Relaxed structures: R-3m PtCoO2(01-12) on I41/a CaWO4(112)

6 cells of PtCoO2(01-12) on 2 of CaWO4(112), with [20-2-1] along [11-1]; the film is strained by −0.4% and −4.0% in the plane and +1.8% along its normal. The learned potential PET-MAD placed the film on the substrate, for up to three pairs of terminations. DFT then relaxed up to 6 Å on each side of the interface, with the rest of the substrate held and the rest of the film rigid, and the same atoms of each slab alone.

The interface (24 Ca, 30 Co, 156 O, 30 Pt and 24 W atoms), relaxed in r2SCAN+rVV10:
264
Lattice="6.732 0 0 0 14.7692 0 0 0 44.8" pbc="T T F"
O 0.196 5.688 7.231
O 0.196 13.072 7.231
O 3.907 5.942 8.153
O 3.907 13.327 8.153
O 1.712 0.399 8.362
O 1.712 7.784 8.362
O 4.315 1.527 8.539
O 4.315 8.911 8.539
W 3.347 0.044 8.935
W 0.002 5.483 8.917
W 3.347 7.429 8.935
W 0.002 12.868 8.917
Ca 6.627 1.698 9.104
Ca 3.489 3.776 9.062
O 5.79 3.942 9.109
Ca 6.627 9.083 9.104
Ca 3.489 11.16 9.062
O 5.79 11.327 9.109
O 1.61 5.08 9.627
O 1.61 12.464 9.627
O 6.029 6.965 9.722
O 6.029 14.35 9.722
O 2.004 2.258 10.296
O 2.004 9.643 10.296
O 3.331 7.13 10.723
O 3.331 14.515 10.723
O 5.972 2.203 11.276
O 5.972 9.587 11.276
O 3.791 4.058 11.365
O 3.791 11.443 11.365
O 6.373 5.136 11.8
O 6.373 12.521 11.8
W 2.013 1.849 12.039
Ca 2.003 5.554 12.022
Ca 5.35 7.351 12.039
W 2.013 9.234 12.039
Ca 2.003 12.939 12.022
Ca 5.35 14.735 12.039
W 5.383 3.684 12.085
W 5.383 11.068 12.085
O 1.012 0.387 12.284
O 1.012 7.772 12.284
O 3.624 1.552 12.756
O 3.624 8.936 12.756
O 1.362 3.298 12.859
O 1.362 10.683 12.859
O 4.035 5.851 13.397
O 4.035 13.235 13.397
O 5.352 3.38 13.839
O 5.352 10.765 13.839
O 1.303 5.915 14.364
O 1.303 13.3 14.364
O 5.765 0.312 14.469
O 5.765 7.697 14.469
O 1.646 1.469 14.886
O 1.646 8.854 14.886
W 0.657 0 15.162
Ca 4.023 1.846 15.162
Ca 0.657 3.692 15.162
W 4.023 5.538 15.162
W 0.657 7.385 15.162
Ca 4.023 9.231 15.162
Ca 0.657 11.077 15.162
W 4.023 12.923 15.162
O 3.034 4.069 15.437
O 3.034 11.454 15.437
O 5.646 5.226 15.854
O 5.646 12.611 15.854
O 3.376 7.008 15.959
O 3.376 14.392 15.959
O 6.06 2.158 16.484
O 6.06 9.543 16.484
O 0.645 7.072 16.927
O 0.645 14.457 16.927
O 3.328 2.223 17.452
O 3.328 9.608 17.452
O 1.058 4.004 17.557
O 1.058 11.389 17.557
O 3.671 5.162 17.974
O 3.671 12.546 17.974
Ca 2.682 0 18.249
W 6.048 1.846 18.249
W 2.682 3.692 18.249
Ca 6.048 5.538 18.249
Ca 2.682 7.385 18.249
W 6.048 9.231 18.249
W 2.682 11.077 18.249
Ca 6.048 12.923 18.249
O 5.059 0.377 18.524
O 5.059 7.761 18.524
O 0.939 1.534 18.941
O 0.939 8.919 18.941
O 5.401 3.315 19.046
O 5.401 10.7 19.046
O 1.353 5.851 19.572
O 1.353 13.235 19.572
O 2.67 3.38 20.014
O 2.67 10.765 20.014
O 5.338 5.946 20.557
O 5.383 13.326 20.611
O 3.058 0.296 20.704
O 3.126 7.706 20.652
O 5.749 8.847 20.993
O 5.619 1.44 21.184
Ca 4.631 3.688 21.206
W 1.279 5.528 21.325
Ca 1.391 9.194 21.314
Ca 4.755 11.077 21.34
Ca 1.3 1.883 21.377
W 4.738 7.421 21.378
W 1.408 13.017 21.354
W 4.657 14.729 21.452
O 0.337 4.017 21.552
O 0.439 11.552 21.749
O 2.901 5.252 22.002
O 3.032 12.661 22.015
O 0.643 7.008 22.096
O 0.76 14.47 22.171
O 3.669 9.424 22.634
O 3.181 2.241 22.751
O 4.756 7.064 23.154
O 4.653 14.443 23.227
O 5.058 4.211 23.299
O 0.546 9.559 23.442
O 5.22 11.591 23.704
O 0.728 2.333 23.885
O 0.901 5.177 24.062
W 0.158 11.164 24.181
O 1.11 12.731 24.211
W 6.476 3.826 24.286
Ca 3.241 5.495 24.328
Ca 0.097 7.465 24.423
O 2.381 7.652 24.424
W 3.509 9.028 24.388
Ca 0.056 0.193 24.489
W 3.323 1.983 24.516
Ca 3.401 12.806 24.59
O 5.073 1.825 24.793
O 2.674 10.498 24.908
O 2.426 0.558 25.155
O 5.028 8.643 25.335
O 3.002 3.47 25.474
O 5.673 4.4 25.774
O 6.699 10.803 25.867
O 6.644 0.557 26.886
O 2.172 5.573 26.873
O 5.525 12.929 26.889
O 0.976 3.039 26.957
O 3.212 8.005 26.998
O 4.359 10.509 27.006
Co 2.586 3.829 27.416
Co 4.809 8.796 27.448
Co 1.486 1.348 27.48
Pt 0.43 6.321 27.492
Co 3.69 6.334 27.547
Co 5.971 11.22 27.512
Co 0.347 13.66 27.535
Pt 3.788 13.651 27.524
Pt 4.908 1.305 27.551
Pt 1.514 8.749 27.614
Pt 2.668 11.222 27.644
Pt 6.032 3.792 27.694
O 3.128 2.105 28.034
O 5.372 7.061 28.03
O 4.233 4.581 28.073
O 6.466 9.505 28.082
O 0.875 11.963 28.105
O 2.012 14.405 28.055
O 1.051 1.574 29.299
O 2.171 4.046 29.28
O 4.41 8.963 29.308
O 5.522 11.439 29.341
O 3.294 6.502 29.363
O 6.659 13.891 29.351
Co 2.666 2.337 29.86
Pt 6.042 2.333 29.904
Pt 0.439 4.802 29.916
Co 3.779 4.792 29.88
Pt 1.546 7.249 29.928
Co 4.918 7.261 29.874
Pt 2.667 9.714 29.925
Co 6.019 9.72 29.886
Co 0.413 12.18 29.903
Pt 3.79 12.187 29.941
Co 1.55 14.64 29.882
Pt 4.916 14.645 29.916
O 3.163 0.631 30.459
O 4.283 3.085 30.457
O 5.409 5.549 30.466
O 6.528 8.011 30.465
O 0.912 10.47 30.471
O 2.035 12.939 30.474
O 1.073 0.093 31.718
O 2.194 2.553 31.709
O 3.317 5.011 31.72
O 4.44 7.475 31.716
O 5.559 9.936 31.724
O 6.682 12.397 31.732
Co 2.69 0.844 32.287
Pt 6.056 0.843 32.286
Pt 0.446 3.305 32.286
Co 3.812 3.305 32.287
Pt 1.568 5.766 32.286
Co 4.934 5.767 32.287
Pt 2.69 8.228 32.286
Co 6.056 8.229 32.287
Co 0.446 10.69 32.287
Pt 3.812 10.689 32.286
Co 1.568 13.152 32.287
Pt 4.934 13.151 32.286
O 4.305 1.598 32.85
O 5.427 4.059 32.85
O 6.549 6.521 32.85
O 0.939 8.982 32.85
O 2.061 11.444 32.85
O 3.183 13.906 32.85
O 2.218 1.06 34.097
O 3.34 3.521 34.097
O 4.462 5.983 34.097
O 5.584 8.444 34.097
O 6.706 10.906 34.097
O 1.096 13.367 34.097
Pt 0.463 1.817 34.632
Pt 1.585 4.278 34.632
Pt 2.707 6.74 34.632
Pt 3.829 9.201 34.632
Pt 4.951 11.663 34.632
Pt 6.073 14.124 34.632
Co 3.825 1.819 34.681
Co 4.947 4.28 34.681
Co 6.069 6.742 34.681
Co 0.459 9.203 34.681
Co 1.581 11.665 34.681
Co 2.703 14.126 34.681
O 4.318 0.111 35.228
O 5.44 2.572 35.228
O 6.562 5.034 35.228
O 0.952 7.495 35.228
O 2.074 9.957 35.228
O 3.196 12.418 35.228
O 3.364 2.029 36.52
O 4.486 4.49 36.52
O 5.608 6.952 36.52
O 6.73 9.413 36.52
O 1.12 11.875 36.52
O 2.242 14.336 36.52
Pt 0.458 0.334 36.991
Co 3.932 0.29 37.035
Pt 1.58 2.795 36.991
Co 5.054 2.752 37.035
Co 6.176 5.213 37.035
Pt 2.702 5.256 36.991
Co 0.566 7.675 37.035
Pt 3.824 7.718 36.991
Co 1.688 10.136 37.035
Pt 4.946 10.18 36.991
Co 2.81 12.598 37.035
Pt 6.068 12.641 36.991
O 5.481 1.074 37.595
O 6.603 3.535 37.595
O 0.993 5.997 37.595
O 2.115 8.459 37.595
O 3.237 10.92 37.595
O 4.359 13.382 37.595

The strained slab of R-3m PtCoO2(01-12) alone (30 Co, 60 O and 30 Pt atoms), relaxed in r2SCAN+rVV10:
120
Lattice="6.732 0 0 0 14.7692 0 0 0 24" pbc="T T F"
O 6.591 0.62 6.686
O 0.981 3.082 6.686
O 2.103 5.543 6.686
O 3.225 8.005 6.686
O 4.347 10.466 6.686
O 5.469 12.928 6.686
Co 1.403 1.406 7.243
Co 2.525 3.867 7.243
Co 3.647 6.329 7.243
Co 4.769 8.79 7.243
Co 5.891 11.252 7.243
Co 0.281 13.713 7.243
Pt 4.878 1.363 7.282
Pt 6 3.825 7.282
Pt 0.39 6.286 7.282
Pt 1.512 8.748 7.282
Pt 2.634 11.209 7.282
Pt 3.756 13.671 7.282
O 3.088 2.13 7.767
O 4.21 4.591 7.767
O 5.332 7.053 7.767
O 6.454 9.514 7.767
O 0.844 11.976 7.767
O 1.966 14.437 7.767
O 1.021 1.582 9.06
O 2.144 4.044 9.06
O 3.265 6.505 9.06
O 4.388 8.967 9.06
O 5.509 11.428 9.06
O 6.632 13.89 9.06
Co 2.642 2.334 9.596
Pt 6.009 2.334 9.629
Pt 0.399 4.796 9.629
Co 3.765 4.795 9.596
Pt 1.521 7.257 9.629
Co 4.886 7.257 9.596
Pt 2.643 9.719 9.629
Co 6.009 9.718 9.596
Co 0.398 12.18 9.596
Pt 3.765 12.18 9.629
Co 1.521 14.641 9.596
Pt 4.887 14.642 9.63
O 3.138 0.626 10.176
O 4.26 3.087 10.176
O 5.382 5.55 10.176
O 6.504 8.011 10.176
O 0.894 10.473 10.176
O 2.016 12.934 10.176
O 1.052 0.087 11.437
O 2.174 2.548 11.437
O 3.296 5.01 11.437
O 4.418 7.471 11.437
O 5.54 9.933 11.437
O 6.662 12.394 11.437
Co 2.669 0.841 12.001
Pt 6.035 0.84 12
Pt 0.425 3.302 12
Co 3.791 3.302 12.001
Pt 1.547 5.763 12
Co 4.913 5.764 12.001
Pt 2.669 8.225 12
Co 6.035 8.225 12.001
Co 0.425 10.687 12.001
Pt 3.791 10.686 12
Co 1.547 13.148 12.001
Pt 4.913 13.148 12
O 4.284 1.595 12.564
O 5.406 4.056 12.564
O 6.528 6.518 12.564
O 0.918 8.979 12.564
O 2.04 11.441 12.564
O 3.162 13.902 12.564
O 2.197 1.057 13.81
O 3.319 3.518 13.81
O 4.441 5.98 13.81
O 5.563 8.441 13.81
O 6.685 10.903 13.81
O 1.075 13.364 13.81
Pt 0.442 1.814 14.346
Pt 1.564 4.275 14.346
Pt 2.686 6.737 14.346
Pt 3.808 9.198 14.346
Pt 4.93 11.66 14.346
Pt 6.052 14.121 14.346
Co 3.804 1.815 14.395
Co 4.926 4.277 14.395
Co 6.048 6.738 14.395
Co 0.438 9.2 14.395
Co 1.56 11.662 14.395
Co 2.682 14.123 14.395
O 4.297 0.108 14.942
O 5.419 2.569 14.942
O 6.541 5.031 14.942
O 0.931 7.492 14.942
O 2.053 9.954 14.942
O 3.175 12.415 14.942
O 3.343 2.026 16.233
O 4.465 4.487 16.233
O 5.587 6.948 16.233
O 6.709 9.41 16.233
O 1.099 11.872 16.233
O 2.221 14.333 16.233
Pt 0.436 0.33 16.705
Co 3.91 0.287 16.749
Co 5.032 2.748 16.749
Pt 1.558 2.792 16.705
Co 6.154 5.21 16.749
Pt 2.681 5.253 16.705
Co 0.544 7.671 16.749
Pt 3.803 7.715 16.705
Co 1.666 10.133 16.749
Pt 4.925 10.177 16.705
Co 2.788 12.595 16.749
Pt 6.046 12.638 16.705
O 5.46 1.071 17.309
O 6.582 3.532 17.309
O 0.972 5.994 17.309
O 2.094 8.456 17.309
O 3.216 10.917 17.309
O 4.338 13.379 17.309
